Relaxed structures: R-3 ZnPtF6(01-12) on R-3c LaAlO3(10-14)

3 cells of ZnPtF6(01-12) on 2 of LaAlO3(10-14), with [01-1-1] along [1-210]; the film is strained by +3.2% and −0.7% in the plane and +0.0% along its normal. The learned potential PET-MAD placed the film on the substrate, for up to three pairs of terminations. DFT then relaxed up to 6 Å on each side of the interface, with the rest of the substrate held and the rest of the film rigid, and the same atoms of each slab alone.

The interface (28 Al, 90 F, 28 La, 84 O, 15 Pt and 15 Zn atoms), relaxed in r2SCAN+rVV10:
260
Lattice="5.3496 0 0 0 15.1165 0 0 0 50.4" pbc="T T F"
O 1.676 3.75 6.862
O 3.669 7.53 6.864
O 1.676 11.308 6.862
O 3.669 15.088 6.864
O 0.037 1.844 7.835
La 2.666 1.843 7.812
La 2.683 5.625 7.811
O 5.315 5.625 7.833
O 0.037 9.402 7.835
La 2.666 9.402 7.812
La 2.683 13.183 7.811
O 5.315 13.184 7.833
Al 0.211 3.741 7.953
Al 5.137 7.52 7.954
Al 0.211 11.3 7.953
Al 5.137 15.078 7.954
O 3.907 3.704 8.963
O 1.441 7.483 8.967
O 3.907 11.263 8.963
O 1.441 15.041 8.967
O 4.159 0.001 9.463
O 1.188 3.781 9.462
O 4.159 7.56 9.463
O 1.188 11.339 9.462
O 2.598 1.855 10.54
Al 2.676 3.744 10.545
O 2.753 5.633 10.54
Al 2.672 7.523 10.546
O 2.598 9.413 10.54
Al 2.676 11.302 10.545
O 2.753 13.191 10.54
Al 2.672 15.082 10.546
La 0.007 1.851 10.566
La 5.341 5.63 10.566
La 0.007 9.409 10.566
La 5.341 13.188 10.566
O 4.128 3.674 11.759
O 1.222 7.453 11.76
O 4.128 11.232 11.759
O 1.222 15.011 11.76
O 3.88 0.045 12.027
O 1.469 3.824 12.027
O 3.88 7.603 12.027
O 1.469 11.382 12.027
O 0.15 1.861 13.221
La 2.675 1.861 13.221
Al 0 3.75 13.221
La 2.675 5.64 13.221
O 5.199 5.64 13.221
Al 0 7.529 13.221
O 0.15 9.419 13.221
La 2.675 9.419 13.221
Al 0 11.309 13.221
La 2.675 13.198 13.221
O 5.199 13.198 13.221
Al 0 15.088 13.221
O 3.937 3.647 14.481
O 1.413 7.427 14.481
O 3.937 11.206 14.481
O 1.413 14.985 14.481
O 4.087 0.081 14.631
O 1.262 3.861 14.631
O 4.087 7.64 14.631
O 1.262 11.419 14.631
La 0 1.868 15.89
O 2.524 1.868 15.89
Al 2.675 3.758 15.89
La 0 5.647 15.89
O 2.825 5.647 15.89
Al 2.675 7.537 15.89
La 0 9.426 15.89
O 2.524 9.426 15.89
Al 2.675 11.316 15.89
La 0 13.205 15.89
O 2.825 13.205 15.89
Al 2.675 15.095 15.89
O 4.087 3.655 17.15
O 1.262 7.434 17.15
O 4.087 11.213 17.15
O 1.262 14.992 17.15
O 3.937 0.088 17.3
O 1.413 3.868 17.3
O 3.937 7.647 17.3
O 1.413 11.426 17.3
O 0.15 1.875 18.56
La 2.675 1.875 18.56
Al 0 3.765 18.56
La 2.675 5.654 18.56
O 5.199 5.654 18.56
Al 0 7.544 18.56
O 0.15 9.434 18.56
La 2.675 9.434 18.56
Al 0 11.323 18.56
La 2.675 13.213 18.56
O 5.199 13.213 18.56
Al 0 15.102 18.56
O 1.487 15.037 19.721
O 3.889 3.707 19.785
O 3.883 11.214 19.751
O 1.409 7.451 19.859
O 4.132 0.1 19.997
O 4.092 7.623 20.029
O 1.229 11.394 20.002
O 1.212 3.884 20.064
Al 2.683 0.008 21.191
O 2.568 1.919 21.239
La 5.338 1.9 21.212
Al 2.682 11.326 21.213
O 2.793 13.223 21.179
La 5.347 13.214 21.185
Al 2.683 3.792 21.252
O 2.763 5.67 21.318
La 5.343 5.71 21.299
Al 2.668 7.56 21.304
La 0.017 9.428 21.264
O 2.545 9.437 21.286
O 1.182 15.071 22.233
O 4.184 11.267 22.309
O 4.119 3.74 22.423
O 1.274 7.457 22.601
O 3.881 0.061 22.704
O 1.471 11.455 22.724
O 3.914 7.656 22.793
O 1.464 3.85 22.932
Al 0.208 0 23.724
O 5.324 1.839 23.802
Al 5.239 11.384 23.826
La 2.721 13.239 23.839
O 5.234 13.31 23.793
La 2.7 1.862 23.933
Al 5.192 3.753 23.881
O 5.188 5.671 23.927
O 0.203 9.505 23.859
La 2.698 5.707 24.005
Al 0.032 7.603 24.02
La 2.669 9.544 23.988
O 3.759 11.352 24.828
O 1.702 15.083 24.772
O 3.852 3.691 25.135
O 1.39 7.42 25.329
F 1.145 11.769 25.345
F 4.102 7.973 25.424
F 1.251 2.741 25.821
F 0.422 5.066 26.631
F 3.015 5.805 26.622
F 0.192 0.178 26.883
F 3.034 0.861 26.908
F 0.336 9.904 26.927
Zn 4.036 4.023 27.025
F 2.862 10.534 26.97
Pt 1.354 6.67 27.189
Zn 4.026 8.939 27.34
Pt 1.261 11.554 27.281
Pt 1.333 1.7 27.452
F 2.273 13.244 27.486
Zn 3.963 14.285 27.507
F 4.95 12.578 27.579
F 5.044 7.392 27.884
F 2.293 8.23 27.86
F 5.044 2.555 27.985
F 2.405 3.199 28.02
F 1.513 5.92 29.046
F 4.187 4.852 29.106
F 1.415 11.105 29.147
F 1.488 0.77 29.152
F 4.17 9.923 29.159
F 4.15 15.097 29.24
F 3.422 12.699 30.335
F 3.459 2.552 30.397
F 0.736 3.303 30.383
F 3.451 7.617 30.369
F 0.731 8.355 30.383
F 0.716 13.398 30.384
Pt 4.421 4.167 30.917
Zn 1.732 6.66 30.879
Pt 4.423 9.2 30.941
Zn 1.744 1.67 30.952
Zn 1.743 11.733 30.985
Pt 4.419 14.258 30.963
F 2.774 0.011 31.492
F 0.038 0.72 31.509
F 2.774 5.049 31.492
F 0.038 5.759 31.509
F 2.774 10.088 31.492
F 0.038 10.798 31.509
F 4.683 3.382 32.705
F 4.683 8.421 32.705
F 4.683 13.46 32.705
F 1.979 2.432 32.765
F 1.979 7.471 32.765
F 1.979 12.51 32.765
F 1.269 0.056 33.944
F 1.269 5.095 33.944
F 1.269 10.134 33.944
F 3.885 0.777 33.964
F 3.885 5.816 33.964
F 3.885 10.855 33.964
Pt 2.228 1.647 34.537
Zn 4.9 4.171 34.535
Pt 2.228 6.686 34.537
Zn 4.9 9.21 34.535
Pt 2.228 11.724 34.537
Zn 4.9 14.248 34.535
F 0.573 2.53 35.094
F 3.187 3.24 35.112
F 0.573 7.569 35.094
F 3.187 8.279 35.112
F 0.573 12.608 35.094
F 3.187 13.318 35.112
F 2.482 0.863 36.308
F 2.482 5.902 36.308
F 2.482 10.941 36.308
F 5.128 4.952 36.367
F 5.128 9.991 36.367
F 5.128 15.029 36.367
F 4.418 2.576 37.546
F 4.418 7.615 37.546
F 4.418 12.653 37.546
F 1.685 3.296 37.566
F 1.685 8.335 37.566
F 1.685 13.374 37.566
Pt 0.034 4.16 38.121
Pt 0.034 9.199 38.121
Pt 0.034 14.238 38.121
Zn 2.715 1.657 38.162
Zn 2.715 6.696 38.162
Zn 2.715 11.735 38.162
F 1.019 0.698 38.72
F 3.733 5.024 38.704
F 1.019 5.736 38.72
F 3.733 10.063 38.704
F 1.019 10.775 38.72
F 3.733 15.102 38.704
F 0.285 3.326 39.866
F 0.285 8.365 39.866
F 0.285 13.404 39.866
F 2.966 2.405 40.002
F 2.966 7.444 40.002
F 2.966 12.482 40.002
F 2.185 0.063 41.336
F 4.873 0.752 41.313
F 2.185 5.102 41.336
F 4.873 5.791 41.313
F 2.185 10.141 41.336
F 4.873 10.83 41.313
Zn 0.512 4.096 41.653
Zn 0.512 9.135 41.653
Zn 0.512 14.174 41.653
Pt 3.213 1.649 41.834
Pt 3.213 6.688 41.834
Pt 3.213 11.727 41.834
F 1.569 2.567 42.37
F 4.236 3.232 42.361
F 1.569 7.606 42.37
F 4.236 8.271 42.361
F 1.569 12.644 42.37
F 4.236 13.309 42.361
F 3.434 0.933 43.567
F 3.434 5.972 43.567
F 3.434 11.011 43.567

The strained slab of R-3 ZnPtF6(01-12) alone (90 F, 15 Pt and 15 Zn atoms), relaxed in r2SCAN+rVV10:
120
Lattice="5.3496 0 0 0 15.1165 0 0 0 32" pbc="T T F"
F 1.016 2.567 6.971
F 1.016 7.606 6.971
F 1.016 12.645 6.97
F 0.22 0.283 8.192
F 2.885 0.945 8.174
F 0.22 5.322 8.192
F 2.885 5.984 8.174
F 0.22 10.361 8.192
F 2.885 11.023 8.174
Pt 1.244 1.865 8.71
Pt 1.244 6.904 8.71
Pt 1.244 11.943 8.71
Zn 3.941 4.458 8.889
Zn 3.941 9.497 8.889
Zn 3.941 14.536 8.889
F 4.935 2.769 9.218
F 2.273 3.456 9.194
F 4.935 7.808 9.218
F 2.273 8.495 9.194
F 4.935 12.847 9.218
F 2.273 13.534 9.194
F 1.499 1.127 10.546
F 1.499 6.166 10.546
F 1.499 11.205 10.546
F 4.166 0.189 10.678
F 4.166 5.228 10.678
F 4.166 10.267 10.678
F 3.434 2.831 11.827
F 0.715 3.544 11.846
F 3.434 7.87 11.827
F 0.715 8.583 11.846
F 3.434 12.909 11.827
F 0.715 13.622 11.846
Zn 1.734 1.875 12.373
Pt 4.417 4.406 12.42
Zn 1.734 6.914 12.373
Pt 4.417 9.445 12.42
Zn 1.734 11.953 12.373
Pt 4.417 14.483 12.42
F 2.77 0.241 12.96
F 0.034 0.951 12.978
F 2.77 5.28 12.96
F 0.034 5.99 12.978
F 2.77 10.319 12.96
F 0.034 11.029 12.978
F 1.975 2.663 14.233
F 4.679 3.613 14.174
F 1.975 7.702 14.233
F 4.679 8.652 14.174
F 1.975 12.741 14.233
F 4.679 13.691 14.174
F 1.265 0.287 15.412
F 3.882 1.008 15.432
F 1.265 5.326 15.412
F 3.882 6.047 15.432
F 1.265 10.365 15.412
F 3.882 11.085 15.432
Pt 2.224 1.877 16.005
Zn 4.896 4.402 16.003
Pt 2.224 6.916 16.005
Zn 4.896 9.44 16.003
Pt 2.224 11.955 16.005
Zn 4.896 14.479 16.003
F 0.57 2.761 16.563
F 3.183 3.47 16.58
F 0.57 7.799 16.563
F 3.183 8.509 16.58
F 0.57 12.838 16.563
F 3.183 13.548 16.58
F 5.124 0.143 17.836
F 2.478 1.093 17.776
F 5.124 5.182 17.836
F 2.478 6.132 17.776
F 5.124 10.221 17.836
F 2.478 11.171 17.776
F 4.414 2.807 19.015
F 1.681 3.527 19.035
F 4.414 7.845 19.015
F 1.681 8.566 19.035
F 4.414 12.884 19.015
F 1.681 13.605 19.035
Zn 2.712 1.888 19.63
Pt 0.03 4.391 19.59
Zn 2.712 6.926 19.63
Pt 0.03 9.43 19.59
Zn 2.712 11.965 19.63
Pt 0.03 14.468 19.59
F 3.729 0.216 20.173
F 1.016 0.928 20.189
F 3.729 5.255 20.173
F 1.016 5.967 20.189
F 3.729 10.293 20.173
F 1.016 11.006 20.189
F 0.281 3.557 21.334
F 0.281 8.595 21.334
F 0.281 13.634 21.334
F 2.963 2.635 21.471
F 2.963 7.674 21.471
F 2.963 12.713 21.471
F 2.181 0.294 22.805
F 4.869 0.983 22.781
F 2.181 5.333 22.805
F 4.869 6.022 22.781
F 2.181 10.372 22.805
F 4.869 11.061 22.781
Zn 0.508 4.327 23.122
Zn 0.508 9.366 23.122
Zn 0.508 14.405 23.122
Pt 3.209 1.88 23.303
Pt 3.209 6.919 23.303
Pt 3.209 11.958 23.303
F 1.565 2.797 23.839
F 4.232 3.462 23.83
F 1.565 7.836 23.839
F 4.232 8.501 23.83
F 1.565 12.875 23.839
F 4.232 13.54 23.83
F 3.43 1.164 25.036
F 3.43 6.203 25.036
F 3.43 11.242 25.036

The interface (28 Al, 90 F, 28 La, 84 O, 15 Pt and 15 Zn atoms), relaxed in r2SCAN+rVV10:
260
Lattice="5.3496 0 0 0 15.1165 0 0 0 50.4" pbc="T T F"
O 4.331 3.742 6.979
O 4.316 7.544 7.023
O 4.331 11.3 6.979
O 4.316 15.102 7.023
O 2.484 1.871 7.887
O 2.603 5.635 7.947
La 5.268 5.641 7.944
O 2.484 9.429 7.887
O 2.603 13.194 7.947
La 5.268 13.2 7.944
La 5.292 1.87 7.98
La 5.292 9.429 7.98
Al 2.841 3.738 8.07
Al 2.821 7.549 8.092
Al 2.841 11.296 8.07
Al 2.821 15.107 8.092
O 1.307 3.794 9.245
O 1.249 7.492 9.169
O 1.307 11.352 9.245
O 1.249 15.05 9.169
O 3.935 3.668 9.495
O 3.935 11.227 9.495
O 3.873 0.053 9.562
O 3.873 7.611 9.562
O 0.126 1.863 10.705
La 2.646 1.879 10.73
Al 5.344 3.751 10.686
La 2.647 5.626 10.683
O 5.26 5.645 10.666
Al 0.007 7.535 10.684
O 0.126 9.421 10.705
La 2.646 9.438 10.73
Al 5.344 11.309 10.686
La 2.647 13.185 10.683
O 5.26 13.204 10.666
Al 0.007 15.094 10.684
O 1.434 7.44 11.927
O 1.434 14.999 11.927
O 4.011 3.67 12.04
O 1.331 3.849 12.029
O 4.011 11.229 12.04
O 1.331 11.407 12.029
O 4.123 0.06 12.147
O 4.123 7.618 12.147
La 0 1.868 13.361
O 2.524 1.868 13.361
Al 2.675 3.758 13.361
La 0 5.647 13.361
O 2.825 5.647 13.361
Al 2.675 7.537 13.361
La 0 9.426 13.361
O 2.524 9.426 13.361
Al 2.675 11.316 13.361
La 0 13.205 13.361
O 2.825 13.205 13.361
Al 2.675 15.095 13.361
O 4.087 3.655 14.62
O 1.262 7.434 14.62
O 4.087 11.213 14.62
O 1.262 14.992 14.62
O 3.937 0.088 14.77
O 1.413 3.868 14.77
O 3.937 7.647 14.77
O 1.413 11.426 14.77
O 0.15 1.875 16.03
La 2.675 1.875 16.03
Al 0 3.765 16.03
La 2.675 5.654 16.03
O 5.199 5.654 16.03
Al 0 7.544 16.03
O 0.15 9.434 16.03
La 2.675 9.434 16.03
Al 0 11.323 16.03
La 2.675 13.213 16.03
O 5.199 13.213 16.03
Al 0 15.102 16.03
O 3.937 3.662 17.29
O 1.413 7.441 17.29
O 3.937 11.22 17.29
O 1.413 14.999 17.29
O 4.087 0.096 17.44
O 1.262 3.875 17.44
O 4.087 7.654 17.44
O 1.262 11.433 17.44
La 0 1.882 18.7
O 2.524 1.882 18.7
Al 2.675 3.772 18.7
La 0 5.662 18.7
O 2.825 5.662 18.7
Al 2.675 7.551 18.7
La 0 9.441 18.7
O 2.524 9.441 18.7
Al 2.675 11.33 18.7
La 0 13.22 18.7
O 2.825 13.22 18.7
Al 2.675 15.109 18.7
O 4.14 11.251 19.879
O 4.113 3.686 19.954
O 1.298 7.436 20.025
O 1.322 15.046 20.024
O 3.992 0.11 20.05
O 3.965 7.609 20.09
O 1.439 11.409 20.107
O 1.446 3.876 20.192
O 0.109 9.424 21.348
Al 0.003 11.322 21.321
La 2.656 13.224 21.332
O 5.273 13.236 21.338
Al 0.005 0.019 21.363
O 0.128 1.911 21.399
La 2.669 1.888 21.374
Al 5.337 3.775 21.418
La 2.656 5.694 21.436
Al 5.336 7.545 21.4
La 2.647 9.423 21.364
O 5.254 5.648 21.451
O 3.859 11.272 22.417
O 4.038 0.078 22.629
O 3.884 3.705 22.619
O 4.01 7.611 22.725
O 1.294 0.006 22.812
O 1.317 7.47 22.806
O 1.218 11.382 22.766
O 1.174 3.807 23.047
O 2.662 13.247 23.807
Al 2.773 11.348 23.909
Al 2.812 15.076 23.917
O 2.66 1.806 24.026
O 2.486 9.489 23.957
La 5.335 9.521 24.039
La 5.279 13.168 23.966
La 5.283 1.854 24.122
Al 2.751 3.735 24.086
O 2.715 5.674 24.077
La 5.248 5.723 24.123
Al 2.757 7.629 24.083
O 4.273 11.349 24.907
O 4.189 3.743 25.247
O 4.115 14.864 25.221
O 4.125 7.855 25.318
F 1.514 11.704 25.32
F 1.423 7.553 25.566
F 1.534 3.236 25.761
F 0.89 0.601 26.375
F 0.489 5.316 26.631
F 0.541 9.895 26.816
F 3.197 5.895 26.886
F 3.442 1.382 26.972
Zn 4.089 8.793 27
Zn 4.159 4.141 27.136
F 3.119 10.527 27.103
Zn 4.095 14.453 27.069
Pt 1.503 11.55 27.258
F 5.276 12.74 27.304
Pt 1.697 2.077 27.373
Pt 1.543 6.751 27.405
F 2.508 13.211 27.558
F 5.317 2.739 27.927
F 5.243 7.537 28.024
F 2.536 8.225 28.125
F 2.543 3.58 28.216
F 1.796 0.985 28.963
F 4.447 14.938 29.006
F 4.476 4.961 29.099
F 1.692 5.908 29.113
F 4.412 9.905 29.095
F 1.508 11.133 29.125
F 3.733 2.573 30.341
F 3.706 12.68 30.275
F 1 13.433 30.305
F 1.003 3.326 30.362
F 3.734 7.602 30.365
F 1.008 8.376 30.351
Zn 2.01 1.669 30.889
Pt 4.688 4.192 30.872
Zn 2.01 6.725 30.914
Pt 4.686 9.222 30.868
Zn 2.014 11.75 30.916
Pt 4.685 14.262 30.851
F 3.038 0.032 31.426
F 0.302 0.742 31.443
F 3.038 5.071 31.426
F 0.302 5.78 31.443
F 3.038 10.109 31.426
F 0.302 10.819 31.443
F 4.946 3.403 32.639
F 4.946 8.442 32.639
F 4.946 13.481 32.639
F 2.243 2.453 32.699
F 2.243 7.492 32.699
F 2.243 12.531 32.699
F 1.533 0.077 33.878
F 4.149 0.798 33.898
F 1.533 5.116 33.878
F 4.149 5.837 33.898
F 1.533 10.155 33.878
F 4.149 10.876 33.898
Pt 2.492 1.668 34.471
Zn 5.164 4.192 34.469
Pt 2.492 6.707 34.471
Zn 5.164 9.231 34.469
Pt 2.492 11.746 34.471
Zn 5.164 14.27 34.469
F 0.837 2.551 35.028
F 3.451 3.261 35.046
F 0.837 7.59 35.028
F 3.451 8.3 35.046
F 0.837 12.629 35.028
F 3.451 13.339 35.046
F 2.746 0.884 36.242
F 2.746 5.923 36.242
F 2.746 10.962 36.242
F 0.042 4.973 36.301
F 0.042 10.012 36.301
F 0.042 15.05 36.301
F 4.681 2.597 37.48
F 1.949 3.318 37.5
F 4.681 7.636 37.48
F 1.949 8.357 37.5
F 4.681 12.675 37.48
F 1.949 13.395 37.5
Zn 2.979 1.678 38.096
Pt 0.298 4.181 38.055
Zn 2.979 6.717 38.096
Pt 0.298 9.22 38.055
Zn 2.979 11.756 38.096
Pt 0.298 14.259 38.055
F 3.997 0.006 38.638
F 3.997 5.045 38.638
F 3.997 10.084 38.638
F 1.283 0.719 38.654
F 1.283 5.758 38.654
F 1.283 10.796 38.654
F 0.549 3.347 39.8
F 0.549 8.386 39.8
F 0.549 13.425 39.8
F 3.23 2.426 39.936
F 3.23 7.465 39.936
F 3.23 12.504 39.936
F 5.137 0.774 41.247
F 5.137 5.812 41.247
F 5.137 10.851 41.247
F 2.449 0.084 41.27
F 2.449 5.123 41.27
F 2.449 10.162 41.27
Zn 0.776 4.117 41.587
Zn 0.776 9.156 41.587
Zn 0.776 14.195 41.587
Pt 3.477 1.671 41.768
Pt 3.477 6.709 41.768
Pt 3.477 11.748 41.768
F 1.832 2.588 42.304
F 4.5 3.253 42.295
F 1.832 7.627 42.304
F 4.5 8.292 42.295
F 1.832 12.666 42.304
F 4.5 13.331 42.295
F 3.698 0.955 43.501
F 3.698 5.994 43.501
F 3.698 11.032 43.501

The interface (28 Al, 90 F, 28 La, 84 O, 15 Pt and 15 Zn atoms), relaxed in r2SCAN+rVV10:
260
Lattice="5.3496 0 0 0 15.1165 0 0 0 50.4" pbc="T T F"
O 3.652 3.746 6.85
O 1.693 7.523 6.847
O 3.652 11.305 6.85
O 1.693 15.081 6.847
O 0.055 1.879 7.811
La 2.665 1.887 7.814
La 2.684 5.663 7.814
O 5.296 5.656 7.813
O 0.055 9.438 7.811
La 2.665 9.445 7.814
La 2.684 13.222 7.814
O 5.296 13.215 7.813
Al 5.129 3.759 7.935
Al 0.22 7.539 7.934
Al 5.129 11.318 7.935
Al 0.22 15.097 7.934
O 3.93 0.034 8.992
O 1.417 3.813 8.997
O 3.93 7.592 8.992
O 1.417 11.371 8.997
O 4.14 3.696 9.424
O 1.208 7.476 9.423
O 4.14 11.254 9.424
O 1.208 15.035 9.423
O 2.571 1.865 10.541
Al 2.689 3.753 10.547
O 2.78 5.645 10.539
Al 2.66 7.532 10.546
O 2.571 9.423 10.541
Al 2.689 11.311 10.547
O 2.78 13.204 10.539
Al 2.66 15.09 10.546
La 0.002 1.863 10.563
La 5.347 5.641 10.564
La 0.002 9.421 10.563
La 5.347 13.2 10.564
O 4.055 0.058 11.836
O 1.296 3.838 11.838
O 4.055 7.617 11.836
O 1.296 11.396 11.838
O 3.959 3.661 11.946
O 1.392 7.439 11.948
O 3.959 11.219 11.946
O 1.392 14.997 11.948
O 0.15 1.861 13.221
La 2.675 1.861 13.221
Al 0 3.75 13.221
La 2.675 5.64 13.221
O 5.199 5.64 13.221
Al 0 7.529 13.221
O 0.15 9.419 13.221
La 2.675 9.419 13.221
Al 0 11.309 13.221
La 2.675 13.198 13.221
O 5.199 13.198 13.221
Al 0 15.088 13.221
O 3.937 3.647 14.481
O 1.413 7.427 14.481
O 3.937 11.206 14.481
O 1.413 14.985 14.481
O 4.087 0.081 14.631
O 1.262 3.861 14.631
O 4.087 7.64 14.631
O 1.262 11.419 14.631
La 0 1.868 15.891
O 2.524 1.868 15.891
Al 2.675 3.758 15.891
La 0 5.647 15.891
O 2.825 5.647 15.891
Al 2.675 7.537 15.891
La 0 9.426 15.891
O 2.524 9.426 15.891
Al 2.675 11.316 15.891
La 0 13.205 15.891
O 2.825 13.205 15.891
Al 2.675 15.095 15.891
O 4.087 3.655 17.151
O 1.262 7.434 17.151
O 4.087 11.213 17.151
O 1.262 14.992 17.151
O 3.937 0.088 17.301
O 1.413 3.868 17.301
O 3.937 7.647 17.301
O 1.413 11.426 17.301
O 0.15 1.875 18.561
La 2.675 1.875 18.561
Al 0 3.765 18.561
La 2.675 5.654 18.561
O 5.199 5.654 18.561
Al 0 7.544 18.561
O 0.15 9.434 18.561
La 2.675 9.434 18.561
Al 0 11.323 18.561
La 2.675 13.213 18.561
O 5.199 13.213 18.561
Al 0 15.102 18.561
O 3.965 0.046 19.833
O 1.391 3.867 19.818
O 4.051 3.702 19.913
O 3.997 7.663 19.891
O 3.977 11.233 19.901
O 1.306 15.013 19.929
O 1.311 7.474 19.954
O 1.299 11.396 19.961
La 0.005 1.875 21.194
O 2.61 1.882 21.189
Al 2.668 3.783 21.195
O 2.768 5.678 21.221
La 5.335 5.661 21.213
Al 2.701 15.103 21.213
Al 2.697 7.55 21.257
O 2.562 9.422 21.308
La 5.346 9.454 21.284
Al 2.657 11.319 21.285
La 0.008 13.199 21.274
O 2.725 13.207 21.292
O 4.165 0.017 22.346
O 1.215 3.828 22.304
O 4.083 7.591 22.487
O 1.454 0.034 22.715
O 3.91 3.753 22.667
O 1.358 11.321 22.659
O 4.009 11.279 22.652
O 1.432 7.47 22.851
Al 5.224 0.025 23.843
La 2.719 1.866 23.835
O 5.275 1.957 23.818
Al 0.216 3.764 23.766
O 0.099 13.263 23.838
La 2.712 5.614 23.936
O 5.224 5.582 23.876
Al 5.201 7.514 23.905
O 0.038 9.395 23.919
La 2.677 9.473 23.982
Al 0.042 11.343 23.993
La 2.681 13.269 23.965
O 1.729 3.725 24.819
O 3.743 15.089 24.86
O 3.819 7.541 25.139
F 4.042 11.532 25.229
F 1.148 0.408 25.34
O 1.367 11.275 25.327
F 1.206 6.691 25.769
F 0.311 8.995 26.71
F 2.894 9.658 26.658
F 0.097 4.167 26.87
F 2.946 4.867 26.909
Zn 3.942 7.937 27.014
F 0.27 13.85 27.008
F 2.816 14.576 27.111
Pt 1.271 10.6 27.191
Pt 1.165 0.42 27.294
Pt 1.237 5.689 27.445
F 4.828 1.446 27.474
F 2.158 2.119 27.48
Zn 3.854 3.166 27.508
Zn 3.949 12.995 27.518
F 4.95 11.389 27.811
F 2.233 12.188 27.785
F 4.951 6.525 28.013
F 2.302 7.182 28.031
F 1.385 9.941 29.098
F 1.24 0.098 29.192
F 1.376 4.801 29.168
F 4.072 8.861 29.155
F 4.061 14.004 29.245
F 4.044 3.968 29.259
F 3.321 1.605 30.381
F 0.615 2.324 30.437
F 3.351 6.579 30.44
F 0.625 7.327 30.423
F 3.335 11.665 30.399
F 0.618 12.388 30.423
Zn 1.623 10.678 30.916
Zn 1.639 0.655 31.033
Pt 4.311 3.17 31.007
Zn 1.635 5.701 30.988
Pt 4.312 8.194 30.963
Pt 4.316 13.234 31.001
F 2.666 4.041 31.54
F 2.666 9.079 31.54
F 2.666 14.118 31.54
F 5.28 4.75 31.557
F 5.28 9.789 31.557
F 5.28 14.828 31.557
F 1.871 1.423 32.813
F 4.574 2.373 32.753
F 1.871 6.462 32.813
F 4.574 7.412 32.753
F 1.871 11.501 32.813
F 4.574 12.451 32.753
F 1.161 4.087 33.992
F 3.777 4.807 34.012
F 1.161 9.125 33.992
F 3.777 9.846 34.012
F 1.161 14.164 33.992
F 3.777 14.885 34.012
Pt 2.12 0.638 34.585
Zn 4.792 3.162 34.583
Pt 2.12 5.677 34.585
Zn 4.792 8.201 34.583
Pt 2.12 10.716 34.585
Zn 4.792 13.24 34.583
F 0.466 1.521 35.142
F 0.466 6.56 35.142
F 0.466 11.599 35.142
F 3.079 2.231 35.16
F 3.079 7.27 35.16
F 3.079 12.309 35.16
F 5.02 3.943 36.415
F 2.374 4.893 36.356
F 5.02 8.982 36.415
F 2.374 9.932 36.356
F 5.02 14.021 36.415
F 2.374 14.971 36.356
F 4.31 1.567 37.594
F 1.577 2.288 37.614
F 4.31 6.606 37.594
F 1.577 7.327 37.614
F 4.31 11.645 37.594
F 1.577 12.366 37.614
Zn 2.607 0.648 38.21
Pt 5.275 3.151 38.169
Zn 2.607 5.687 38.21
Pt 5.275 8.19 38.169
Zn 2.607 10.726 38.21
Pt 5.275 13.229 38.169
F 3.625 4.015 38.752
F 0.911 4.728 38.768
F 3.625 9.054 38.752
F 0.911 9.767 38.768
F 3.625 14.093 38.752
F 0.911 14.805 38.768
F 0.177 2.317 39.914
F 0.177 7.356 39.914
F 0.177 12.395 39.914
F 2.858 1.396 40.05
F 2.858 6.435 40.05
F 2.858 11.474 40.05
F 2.077 4.093 41.384
F 4.765 4.783 41.361
F 2.077 9.132 41.384
F 4.765 9.821 41.361
F 2.077 14.171 41.384
F 4.765 14.86 41.361
Zn 0.404 3.088 41.701
Zn 0.404 8.127 41.701
Zn 0.404 13.165 41.701
Pt 3.105 0.641 41.882
Pt 3.105 5.679 41.882
Pt 3.105 10.718 41.882
F 1.461 1.558 42.418
F 4.128 2.223 42.409
F 1.461 6.597 42.418
F 4.128 7.262 42.409
F 1.461 11.636 42.418
F 4.128 12.301 42.409
F 3.326 4.964 43.615
F 3.326 10.002 43.615
F 3.326 15.041 43.615
